Relaxed structures from a DFT study of CH3CH(CH2)OH adsorbed on Rh(111)

They can include metastable forms and reference structures, such as a clean host or a free molecule. Learned potentials proposed many of the starting structures, and made any amorphous part.

A slab (C3H7ORh64), relaxed in rev-vdW-DF2 with the first 32 atoms held:
75
Lattice="10.7803 0 0 -5.3901 9.336 0 0 0 25" pbc="T T F"
Rh 0 1.556 6
Rh 2.695 1.556 6
Rh 5.39 1.556 6
Rh 8.085 1.556 6
Rh -1.347 3.89 6
Rh 1.347 3.89 6
Rh 4.043 3.89 6
Rh 6.738 3.89 6
Rh -2.695 6.224 6
Rh 0 6.224 6
Rh 2.695 6.224 6
Rh 5.39 6.224 6
Rh -4.043 8.558 6
Rh -1.348 8.558 6
Rh 1.348 8.558 6
Rh 4.043 8.558 6
Rh 1.347 0.778 8.2
Rh 4.043 0.778 8.2
Rh 6.738 0.778 8.2
Rh 9.433 0.778 8.2
Rh 0 3.112 8.2
Rh 2.695 3.112 8.2
Rh 5.39 3.112 8.2
Rh 8.085 3.112 8.2
Rh -1.347 5.446 8.2
Rh 1.347 5.446 8.2
Rh 4.043 5.446 8.2
Rh 6.738 5.446 8.2
Rh -2.695 7.78 8.2
Rh 0 7.78 8.2
Rh 2.695 7.78 8.2
Rh 5.39 7.78 8.2
Rh 2.694 0.003 10.366
Rh 8.072 0.001 10.387
Rh 10.768 0.004 10.365
Rh 1.339 2.338 10.362
Rh 4.043 2.332 10.362
Rh 6.738 2.329 10.379
Rh 9.414 2.328 10.389
Rh -0.005 4.674 10.364
Rh 2.686 4.676 10.365
Rh 5.384 4.67 10.361
Rh 8.079 4.669 10.364
Rh -1.349 7.008 10.364
Rh 1.343 7.016 10.377
Rh 4.033 7.008 10.362
Rh 6.733 7.006 10.364
Rh 0.006 9.334 10.378
Rh 0.012 1.562 12.527
Rh 2.684 1.565 12.53
Rh 5.355 1.574 12.524
Rh -1.349 3.905 12.529
Rh 1.34 3.895 12.531
Rh 4.03 3.898 12.532
Rh 6.722 3.912 12.526
Rh -2.703 6.228 12.53
Rh -0.012 6.228 12.527
Rh 2.692 6.221 12.529
Rh 5.384 6.225 12.529
Rh 4.055 8.547 12.524
Rh -4.048 8.562 12.531
Rh -1.367 8.562 12.528
Rh 8.087 1.567 12.584
Rh 1.337 8.558 12.642
C 1.349 8.658 14.734
O 7.968 1.472 14.779
H 7.128 1.941 14.969
H 1.4 7.615 15.088
H 3.462 9.002 15.057
H 0.378 9.078 15.053
C 7.88 0.112 15.341
C 7.788 0.237 16.855
H 6.84 0.716 17.149
H 8.625 0.831 17.247
H 2.428 8.575 17.315

A slab (C3H7ORh64), relaxed in rev-vdW-DF2 with the first 32 atoms held:
75
Lattice="10.7803 0 0 -5.3901 9.336 0 0 0 25" pbc="T T F"
Rh 0 1.556 6
Rh 2.695 1.556 6
Rh 5.39 1.556 6
Rh 8.085 1.556 6
Rh -1.347 3.89 6
Rh 1.347 3.89 6
Rh 4.043 3.89 6
Rh 6.738 3.89 6
Rh -2.695 6.224 6
Rh 0 6.224 6
Rh 2.695 6.224 6
Rh 5.39 6.224 6
Rh -4.043 8.558 6
Rh -1.348 8.558 6
Rh 1.348 8.558 6
Rh 4.043 8.558 6
Rh 1.347 0.778 8.2
Rh 4.043 0.778 8.2
Rh 6.738 0.778 8.2
Rh 9.433 0.778 8.2
Rh 0 3.112 8.2
Rh 2.695 3.112 8.2
Rh 5.39 3.112 8.2
Rh 8.085 3.112 8.2
Rh -1.347 5.446 8.2
Rh 1.347 5.446 8.2
Rh 4.043 5.446 8.2
Rh 6.738 5.446 8.2
Rh -2.695 7.78 8.2
Rh 0 7.78 8.2
Rh 2.695 7.78 8.2
Rh 5.39 7.78 8.2
Rh 2.693 0.006 10.363
Rh 5.384 0.015 10.378
Rh 8.075 0.008 10.364
Rh 10.774 0.005 10.363
Rh 1.346 2.338 10.364
Rh 4.05 2.332 10.379
Rh 6.723 2.336 10.389
Rh 9.42 2.338 10.366
Rh -0.011 4.673 10.361
Rh 2.695 4.667 10.361
Rh 5.389 4.663 10.377
Rh 8.065 4.662 10.39
Rh -1.353 7.009 10.364
Rh 1.338 7.012 10.365
Rh 4.035 7.005 10.36
Rh 6.731 7.003 10.363
Rh 8.097 1.546 12.53
Rh -0.004 1.56 12.527
Rh 2.671 1.56 12.526
Rh -1.335 3.901 12.525
Rh 1.335 3.901 12.529
Rh 4.004 3.912 12.521
Rh -2.699 6.239 12.529
Rh -0.008 6.231 12.53
Rh 2.681 6.235 12.531
Rh 5.374 6.247 12.525
Rh -4.051 8.562 12.53
Rh -1.36 8.563 12.526
Rh 1.34 8.555 12.529
Rh 4.039 8.557 12.526
Rh 6.742 3.901 12.588
Rh 5.376 1.558 12.65
H 8.056 1.599 14.701
C 5.219 1.743 14.741
O 6.512 3.873 14.806
H 4.209 2.151 14.927
H 5.696 4.415 14.86
H 5.237 0.712 15.134
C 6.26 2.578 15.468
C 7.603 1.915 15.669
H 8.314 2.594 16.159
H 7.487 1.004 16.273
H 5.86 2.85 16.465

A slab (C3H7ORh64), relaxed in rev-vdW-DF2 with the first 32 atoms held:
75
Lattice="10.7803 0 0 -5.3901 9.336 0 0 0 25" pbc="T T F"
Rh 0 1.556 6
Rh 2.695 1.556 6
Rh 5.39 1.556 6
Rh 8.085 1.556 6
Rh -1.347 3.89 6
Rh 1.347 3.89 6
Rh 4.043 3.89 6
Rh 6.738 3.89 6
Rh -2.695 6.224 6
Rh 0 6.224 6
Rh 2.695 6.224 6
Rh 5.39 6.224 6
Rh -4.043 8.558 6
Rh -1.348 8.558 6
Rh 1.348 8.558 6
Rh 4.043 8.558 6
Rh 1.347 0.778 8.2
Rh 4.043 0.778 8.2
Rh 6.738 0.778 8.2
Rh 9.433 0.778 8.2
Rh 0 3.112 8.2
Rh 2.695 3.112 8.2
Rh 5.39 3.112 8.2
Rh 8.085 3.112 8.2
Rh -1.347 5.446 8.2
Rh 1.347 5.446 8.2
Rh 4.043 5.446 8.2
Rh 6.738 5.446 8.2
Rh -2.695 7.78 8.2
Rh 0 7.78 8.2
Rh 2.695 7.78 8.2
Rh 5.39 7.78 8.2
Rh 2.692 0.011 10.365
Rh 5.38 0.011 10.367
Rh 8.077 0.005 10.365
Rh 10.774 0.005 10.362
Rh 1.346 2.341 10.368
Rh 6.727 2.341 10.364
Rh 9.427 2.34 10.364
Rh 4.036 2.351 10.378
Rh 0.006 4.667 10.383
Rh 2.7 4.667 10.38
Rh 5.376 4.667 10.375
Rh 8.076 4.671 10.367
Rh -1.353 7.005 10.363
Rh 1.343 7.001 10.366
Rh 4.038 7.003 10.358
Rh 6.73 7 10.363
Rh 2.688 1.542 12.526
Rh -0.019 1.552 12.522
Rh 5.388 1.56 12.533
Rh 8.076 1.561 12.531
Rh -1.369 3.896 12.532
Rh 6.727 3.893 12.532
Rh -2.706 6.23 12.531
Rh -0.02 6.241 12.534
Rh 5.382 6.235 12.522
Rh 2.68 6.256 12.519
Rh -4.054 8.56 12.53
Rh -1.357 8.558 12.529
Rh 1.335 8.569 12.532
Rh 4.035 8.567 12.528
Rh 1.328 3.901 12.563
Rh 4.018 3.899 12.663
H 1.564 3.844 14.461
C 3.747 4.108 14.728
H 2.605 1.574 14.894
H 3.935 5.175 14.94
H 4.556 3.515 15.187
C 2.39 3.698 15.282
C 2.301 2.249 15.719
H 1.278 1.986 16.02
H 2.14 5.43 16.161
O 1.976 4.493 16.376
H 2.985 2.08 16.565
